Relaxed structures from a DFT study of Ag on W's site at the 1/2⟨111⟩ 71° mixed dislocation in W (Im-3m)

They can include metastable forms and reference structures, such as a clean host or a free molecule. Learned potentials proposed many of the starting structures, and made any amorphous part.

The defect in the dipole's cell (AgW608), relaxed in PBEsol with the first 411 atoms held:
609
Lattice="37.532 0 -0.4553 1.2473 31.2353 0.4388 0 0 8.1959" pbc="T T T"
W 36.922 8.81 -0.157
W 25.342 1.913 -0.13
W 33.29 2.059 -0.055
W 29.279 4.149 -0.1
W 21.42 4.219 -0.142
W 37.208 4.397 -0.07
W 25.363 6.362 -0.116
W 33.159 6.452 -0.11
W 17.566 6.561 -0.118
W 29.231 8.595 -0.12
W 21.526 8.669 -0.101
W 17.797 11.057 -0.054
W 37.399 0.061 0.01
W 13.908 8.953 -0.039
W 6.756 9.249 0.12
W 10.371 11.446 0.058
W 6.653 13.708 0.131
W 2.994 11.273 0.212
W 22.564 31.059 0.244
W 3.523 6.744 0.343
W 30.574 30.956 0.372
W 3.838 2.419 0.469
W 34.691 28.949 0.456
W 7.911 0.322 0.568
W 7.907 4.784 0.565
W 15.943 0.062 0.672
W 20.04 2.066 0.737
W 11.978 2.424 0.666
W 35.546 11.012 0.735
W 27.98 1.911 0.811
W 24.043 4.155 0.781
W 31.907 4.207 0.823
W 16.131 4.413 0.751
W 27.957 6.356 0.797
W 20.171 6.474 0.792
W 35.771 6.537 0.798
W 12.288 6.76 0.789
W 24.091 8.611 0.802
W 31.803 8.641 0.783
W 16.423 8.842 0.838
W 20.313 10.959 0.836
W 35.968 2.169 0.872
W 12.826 11.303 0.92
W 16.62 13.393 0.892
W 16.709 17.959 0.935
W 9.076 9.259 1.008
W 9.16 13.718 0.997
W 12.926 15.843 0.955
W 9.161 18.182 1.005
W 5.337 20.39 1.029
W 12.977 20.359 0.983
W 1.452 22.523 1.033
W 16.852 22.491 0.982
W 9.16 22.655 1.008
W 13.052 24.835 1.013
W 5.264 24.85 1.003
W 1.271 26.945 0.972
W 17.036 26.93 1.043
W 9.16 27.111 1.008
W 5.193 29.272 0.968
W 13.122 29.267 1.047
W 5.451 11.428 1.072
W 1.678 13.475 1.123
W 5.385 15.907 1.051
W 1.591 18.018 1.079
W 21.138 28.942 1.104
W 1.912 8.925 1.174
W 25.244 30.956 1.188
W 2.36 4.516 1.311
W 6.277 6.861 1.318
W 33.258 31.059 1.315
W 2.561 0.18 1.399
W 6.558 2.53 1.437
W 37.383 29.07 1.386
W 10.575 0.283 1.526
W 14.682 2.297 1.61
W 10.719 4.663 1.593
W 22.698 1.971 1.667
W 30.627 1.967 1.747
W 26.66 4.128 1.707
W 18.784 4.309 1.671
W 34.549 4.293 1.742
W 22.768 6.404 1.702
W 30.556 6.389 1.712
W 14.949 6.658 1.708
W 26.66 8.584 1.707
W 18.968 8.748 1.732
W 34.368 8.715 1.682
W 11.452 9.096 1.848
W 15.3 11.17 1.795
W 15.421 15.735 1.838
W 7.911 11.514 1.931
W 11.654 13.638 1.864
W 7.902 15.95 1.929
W 11.69 18.141 1.892
W 15.507 20.279 1.878
W 7.886 20.421 1.924
W 4.017 22.598 1.932
W 11.729 22.629 1.912
W 15.649 24.765 1.923
W 7.863 24.883 1.917
W 3.912 27.032 1.891
W 11.777 27.084 1.933
W 7.839 29.327 1.903
W 4.376 9.074 2.019
W 4.16 13.613 1.998
W 4.102 18.114 1.963
W 15.78 29.173 1.978
W 19.877 31.177 2.043
W 0.517 11.131 2.072
W 27.909 30.916 2.146
W 0.861 6.637 2.158
W 35.952 31.177 2.249
W 5.245 0.282 2.342
W 1.129 2.289 2.257
W 5.096 4.655 2.27
W 9.261 2.533 2.429
W 13.256 0.18 2.469
W 17.369 2.176 2.541
W 9.531 6.867 2.54
W 25.342 1.913 2.602
W 29.279 4.149 2.632
W 21.42 4.219 2.59
W 13.451 4.529 2.555
W 25.363 6.362 2.616
W 33.159 6.452 2.622
W 17.566 6.561 2.614
W 29.231 8.595 2.612
W 21.526 8.669 2.631
W 36.922 8.81 2.575
W 37.399 0.061 2.742
W 33.29 2.059 2.677
W 37.208 4.397 2.662
W 13.908 8.953 2.693
W 17.797 11.057 2.678
W 14.137 13.515 2.74
W 10.371 11.446 2.79
W 10.42 15.925 2.807
W 14.206 18.062 2.78
W 6.628 18.173 2.849
W 10.435 20.409 2.82
W 6.588 22.644 2.835
W 14.294 22.57 2.815
W 2.66 24.786 2.824
W 10.456 24.877 2.831
W 6.541 27.09 2.815
W 2.529 29.18 2.769
W 10.478 29.326 2.844
W 6.756 9.249 2.852
W 2.994 11.273 2.944
W 6.653 13.708 2.863
W 2.88 15.809 2.904
W 2.798 20.323 2.869
W 14.401 27.02 2.856
W 18.451 29.062 2.905
W 22.564 31.059 2.976
W 3.523 6.744 3.075
W 30.574 30.956 3.104
W 3.838 2.419 3.201
W 34.69 28.949 3.188
W 7.911 0.322 3.3
W 7.907 4.784 3.297
W 15.943 0.062 3.404
W 11.978 2.424 3.398
W 27.98 1.911 3.543
W 20.04 2.066 3.469
W 24.043 4.155 3.513
W 16.131 4.413 3.483
W 27.957 6.356 3.529
W 20.171 6.474 3.524
W 35.771 6.537 3.53
W 12.288 6.76 3.521
W 24.091 8.611 3.534
W 31.803 8.641 3.515
W 35.546 11.012 3.467
W 35.968 2.169 3.604
W 31.907 4.207 3.555
W 16.423 8.842 3.57
W 20.313 10.959 3.568
W 16.62 13.393 3.624
W 9.076 9.259 3.741
W 12.826 11.303 3.652
W 9.16 13.718 3.729
W 12.926 15.843 3.687
W 16.709 17.959 3.667
W 9.161 18.182 3.737
W 12.977 20.359 3.715
W 16.852 22.491 3.714
W 9.16 22.655 3.74
W 13.052 24.835 3.745
W 5.264 24.85 3.735
W 1.271 26.945 3.704
W 9.16 27.111 3.74
W 5.193 29.272 3.7
W 5.451 11.428 3.804
W 5.385 15.907 3.783
W 1.591 18.018 3.811
W 5.337 20.39 3.761
W 1.452 22.523 3.765
W 17.036 26.93 3.775
W 21.138 28.942 3.835
W 13.122 29.267 3.779
W 1.912 8.925 3.906
W 1.678 13.475 3.855
W 25.244 30.956 3.92
W 2.36 4.516 4.043
W 6.277 6.861 4.05
W 33.258 31.059 4.047
W 2.561 0.18 4.131
W 37.383 29.07 4.118
W 6.558 2.53 4.169
W 10.576 0.283 4.258
W 14.682 2.297 4.342
W 10.719 4.663 4.325
W 22.698 1.971 4.399
W 26.66 4.128 4.439
W 18.784 4.309 4.403
W 22.768 6.404 4.434
W 30.556 6.389 4.444
W 14.949 6.658 4.44
W 26.66 8.584 4.439
W 34.368 8.715 4.414
W 30.627 1.967 4.479
W 34.549 4.293 4.474
W 18.968 8.748 4.464
W 15.3 11.17 4.526
W 11.452 9.096 4.58
W 11.655 13.638 4.596
W 15.421 15.735 4.57
W 11.69 18.141 4.624
W 15.507 20.279 4.61
W 11.729 22.629 4.644
W 7.863 24.883 4.649
W 3.912 27.032 4.623
W 7.839 29.327 4.635
W 7.911 11.514 4.663
W 4.16 13.613 4.73
W 7.902 15.95 4.661
W 4.102 18.114 4.695
W 7.886 20.421 4.656
W 4.017 22.598 4.664
W 15.649 24.765 4.655
W 11.777 27.084 4.665
W 15.78 29.173 4.71
W 4.376 9.074 4.751
W 0.517 11.131 4.804
W 19.877 31.177 4.775
W 0.861 6.637 4.89
W 27.908 30.916 4.878
W 1.129 2.289 4.989
W 5.096 4.655 5.002
W 35.952 31.177 4.981
W 5.245 0.282 5.074
W 13.256 0.18 5.201
W 9.261 2.533 5.161
W 25.342 1.913 5.334
W 17.369 2.176 5.273
W 21.42 4.219 5.322
W 13.451 4.529 5.287
W 25.363 6.362 5.348
W 17.566 6.561 5.346
W 9.53 6.866 5.272
W 29.231 8.595 5.344
W 36.922 8.81 5.307
W 33.29 2.059 5.409
W 29.279 4.149 5.364
W 37.207 4.397 5.394
W 33.159 6.452 5.354
W 21.526 8.669 5.363
W 13.908 8.953 5.425
W 17.797 11.057 5.41
W 37.399 0.061 5.474
W 10.371 11.446 5.522
W 14.137 13.515 5.472
W 10.42 15.925 5.539
W 14.206 18.062 5.511
W 14.294 22.57 5.547
W 6.541 27.09 5.547
W 2.529 29.18 5.501
W 6.756 9.249 5.584
W 6.653 13.708 5.595
W 2.88 15.809 5.636
W 6.628 18.173 5.581
W 2.798 20.323 5.601
W 10.435 20.409 5.552
W 6.588 22.644 5.567
W 2.66 24.786 5.556
W 10.456 24.877 5.563
W 14.401 27.02 5.588
W 18.451 29.062 5.637
W 10.478 29.326 5.576
W 2.994 11.273 5.676
W 22.564 31.059 5.708
W 3.523 6.744 5.807
W 30.574 30.956 5.836
W 3.838 2.419 5.933
W 34.69 28.949 5.92
W 7.911 0.322 6.032
W 7.907 4.784 6.029
W 15.943 0.062 6.136
W 11.978 2.424 6.13
W 20.04 2.066 6.201
W 24.043 4.155 6.245
W 16.131 4.413 6.215
W 31.803 8.641 6.246
W 35.546 11.012 6.199
W 27.98 1.911 6.275
W 35.968 2.169 6.336
W 31.907 4.207 6.287
W 27.957 6.356 6.261
W 20.171 6.474 6.256
W 35.771 6.537 6.262
W 12.288 6.76 6.253
W 24.091 8.611 6.266
W 16.423 8.842 6.302
W 20.313 10.959 6.3
W 12.826 11.303 6.384
W 16.62 13.393 6.356
W 12.926 15.843 6.419
W 16.709 17.959 6.399
W 12.977 20.359 6.447
W 16.852 22.491 6.446
W 1.271 26.945 6.436
W 5.193 29.272 6.432
W 9.076 9.26 6.472
W 5.451 11.428 6.536
W 9.16 13.718 6.46
W 5.385 15.907 6.515
W 1.591 18.018 6.543
W 9.161 18.182 6.469
W 5.337 20.39 6.493
W 1.452 22.523 6.497
W 9.16 22.655 6.472
W 13.052 24.835 6.477
W 5.264 24.85 6.467
W 17.036 26.93 6.507
W 9.16 27.111 6.472
W 13.122 29.267 6.511
W 1.912 8.925 6.638
W 1.678 13.475 6.587
W 21.138 28.942 6.567
W 25.244 30.956 6.652
W 2.36 4.516 6.775
W 6.277 6.861 6.782
W 33.258 31.059 6.779
W 2.561 0.18 6.863
W 6.558 2.53 6.901
W 37.383 29.07 6.85
W 10.575 0.283 6.99
W 22.698 1.971 7.132
W 14.682 2.297 7.074
W 18.784 4.309 7.135
W 10.719 4.663 7.057
W 34.368 8.715 7.146
W 30.627 1.967 7.211
W 26.66 4.128 7.171
W 34.549 4.293 7.206
W 22.768 6.404 7.166
W 30.556 6.389 7.176
W 14.949 6.658 7.172
W 26.66 8.584 7.171
W 18.968 8.748 7.196
W 11.452 9.096 7.312
W 15.3 11.17 7.259
W 11.654 13.638 7.328
W 15.421 15.735 7.302
W 15.507 20.279 7.342
W 7.911 11.514 7.395
W 7.902 15.95 7.393
W 4.102 18.114 7.427
W 11.69 18.141 7.356
W 7.886 20.421 7.388
W 4.017 22.598 7.396
W 11.729 22.629 7.376
W 15.649 24.765 7.387
W 7.863 24.883 7.381
W 3.912 27.032 7.355
W 11.777 27.084 7.397
W 15.78 29.173 7.442
W 7.839 29.327 7.367
W 4.376 9.074 7.483
W 0.517 11.131 7.536
W 4.16 13.613 7.462
W 19.877 31.177 7.507
W 0.861 6.637 7.622
W 27.909 30.916 7.61
W 1.129 2.289 7.721
W 5.096 4.655 7.734
W 35.952 31.177 7.713
W 5.245 0.282 7.806
W 13.256 0.18 7.933
W 9.261 2.532 7.893
W 17.369 2.176 8.005
W 13.451 4.529 8.019
W 9.531 6.866 8.004
W 14.137 13.515 8.204
W 14.206 18.062 8.244
W 2.529 29.18 8.234
W 10.42 15.925 8.271
W 6.628 18.173 8.313
W 2.798 20.323 8.333
W 10.435 20.409 8.284
W 6.588 22.644 8.299
W 14.294 22.57 8.279
W 2.66 24.786 8.288
W 10.456 24.877 8.295
W 14.401 27.02 8.32
W 6.541 27.09 8.279
W 10.478 29.326 8.308
W 2.88 15.809 8.368
W 18.451 29.062 8.369
W 33.022 10.916 -0.154
W 36.726 13.341 -0.213
W 25.385 10.83 -0.106
W 29.191 13.065 -0.135
W 21.614 13.177 -0.066
W 26.282 24.369 0.172
W 22.368 26.71 0.158
W 26.559 28.706 0.285
W 30.726 26.587 0.446
W 35.303 20.107 0.644
W 34.959 24.602 0.556
W 35.433 15.553 0.69
W 31.662 17.626 0.72
W 31.442 22.161 0.697
W 27.934 10.818 0.79
W 24.13 13.097 0.822
W 31.718 13.123 0.75
W 27.919 15.282 0.785
W 24.165 17.601 0.845
Ag 27.91 19.701 0.784
W 20.399 15.503 0.875
W 20.521 20.069 0.917
W 24.372 22.139 0.863
W 20.871 24.581 1.005
W 25.098 26.579 1.119
W 29.262 28.708 1.278
W 29.547 24.375 1.397
W 33.46 26.723 1.404
W 37.805 20.227 1.523
W 33.907 22.314 1.542
W 37.581 24.701 1.461
W 34.23 13.221 1.635
W 37.92 15.684 1.57
W 34.142 17.763 1.592
W 30.483 10.848 1.685
W 22.843 10.88 1.73
W 26.659 13.056 1.709
W 30.437 15.328 1.667
W 26.642 17.485 1.729
W 30.413 19.812 1.659
W 26.735 22.02 1.706
W 19.111 13.28 1.779
W 22.895 15.397 1.757
W 19.201 17.846 1.821
W 22.994 19.936 1.796
W 19.399 22.397 1.875
W 23.529 24.478 1.922
W 19.689 26.826 1.963
W 23.842 28.815 2.048
W 27.913 26.454 2.148
W 31.982 28.821 2.245
W 36.145 26.841 2.33
W 36.431 22.429 2.417
W 32.295 24.494 2.372
W 36.726 13.341 2.519
W 32.939 15.43 2.542
W 36.629 17.897 2.473
W 32.834 19.967 2.508
W 25.385 10.828 2.626
W 33.022 10.916 2.578
W 29.192 13.065 2.597
W 25.395 15.303 2.642
W 29.158 17.553 2.567
W 25.477 19.793 2.63
W 29.068 21.958 2.588
W 21.613 13.176 2.666
W 17.91 15.619 2.722
W 21.686 17.724 2.704
W 18.024 20.183 2.768
W 21.915 22.285 2.751
W 18.254 24.678 2.831
W 26.273 24.39 2.911
W 22.369 26.711 2.891
W 26.559 28.707 3.017
W 30.724 26.584 3.176
W 34.958 24.602 3.289
W 35.432 15.554 3.421
W 35.306 20.108 3.377
W 31.444 22.173 3.435
W 27.934 10.819 3.522
W 31.718 13.123 3.483
W 27.921 15.284 3.52
W 31.661 17.622 3.454
W 27.916 19.725 3.544
W 24.13 13.097 3.555
W 20.401 15.504 3.607
W 24.166 17.603 3.581
W 20.52 20.069 3.649
W 24.371 22.143 3.594
W 20.872 24.58 3.737
W 25.099 26.581 3.857
W 29.261 28.708 4.009
W 29.536 24.37 4.122
W 33.46 26.723 4.135
W 37.581 24.701 4.193
W 37.92 15.685 4.302
W 34.142 17.765 4.324
W 37.805 20.226 4.256
W 33.908 22.312 4.274
W 30.482 10.848 4.417
W 26.657 13.054 4.441
W 34.23 13.221 4.367
W 30.432 15.338 4.391
W 26.661 17.516 4.448
W 30.371 19.81 4.378
W 26.747 21.985 4.433
W 22.843 10.88 4.462
W 19.111 13.28 4.511
W 22.894 15.393 4.488
W 23.003 19.936 4.519
W 19.201 17.845 4.552
W 19.398 22.397 4.606
W 23.533 24.482 4.654
W 19.689 26.826 4.694
W 23.841 28.815 4.78
W 27.912 26.453 4.881
W 31.982 28.82 4.977
W 36.43 22.429 5.149
W 32.296 24.497 5.106
W 36.144 26.841 5.062
W 36.627 17.896 5.205
W 32.818 19.965 5.241
W 33.022 10.916 5.31
W 29.193 13.063 5.329
W 36.725 13.341 5.251
W 32.94 15.428 5.276
W 29.167 17.526 5.315
W 29.063 21.995 5.33
W 25.386 10.83 5.358
W 21.614 13.178 5.398
W 25.404 15.321 5.375
W 21.684 17.725 5.436
W 25.448 19.793 5.383
W 17.911 15.619 5.454
W 18.025 20.182 5.5
W 21.913 22.285 5.482
W 26.295 24.364 5.643
W 18.254 24.678 5.563
W 22.368 26.71 5.623
W 26.56 28.706 5.75
W 30.726 26.589 5.905
W 34.958 24.602 6.02
W 35.304 20.108 6.108
W 31.718 13.123 6.213
W 27.916 15.284 6.246
W 35.431 15.554 6.154
W 31.661 17.628 6.18
W 27.904 19.724 6.218
W 31.443 22.165 6.162
W 27.934 10.819 6.254
W 24.13 13.097 6.286
W 20.4 15.505 6.339
W 24.166 17.596 6.307
W 24.371 22.152 6.322
W 20.518 20.07 6.38
W 20.872 24.581 6.468
W 25.101 26.577 6.585
W 29.261 28.709 6.742
W 29.559 24.395 6.855
W 37.581 24.701 6.925
W 33.46 26.724 6.867
W 37.921 15.684 7.034
W 37.806 20.227 6.988
W 33.906 22.313 7.006
W 30.483 10.847 7.149
W 34.23 13.22 7.099
W 30.441 15.32 7.124
W 34.14 17.763 7.056
W 30.343 19.81 7.131
W 22.843 10.881 7.194
W 26.658 13.056 7.172
W 19.111 13.279 7.242
W 22.895 15.396 7.221
W 26.67 17.543 7.195
W 26.743 21.947 7.175
W 19.199 17.846 7.284
W 22.987 19.937 7.252
W 19.397 22.398 7.338
W 23.534 24.478 7.388
W 19.689 26.826 7.427
W 23.841 28.816 7.512
W 27.911 26.454 7.614
W 31.981 28.82 7.71
W 32.3 24.493 7.837
W 36.145 26.841 7.794
W 36.627 17.897 7.937
W 36.43 22.429 7.881
W 32.939 15.431 8.007
W 29.185 17.494 8.033
W 32.827 19.965 7.963
W 25.4 15.31 8.099
W 25.407 19.794 8.102
W 29.075 22.029 8.056
W 17.91 15.619 8.186
W 21.684 17.724 8.168
W 18.024 20.183 8.233
W 21.914 22.287 8.215
W 18.255 24.678 8.295
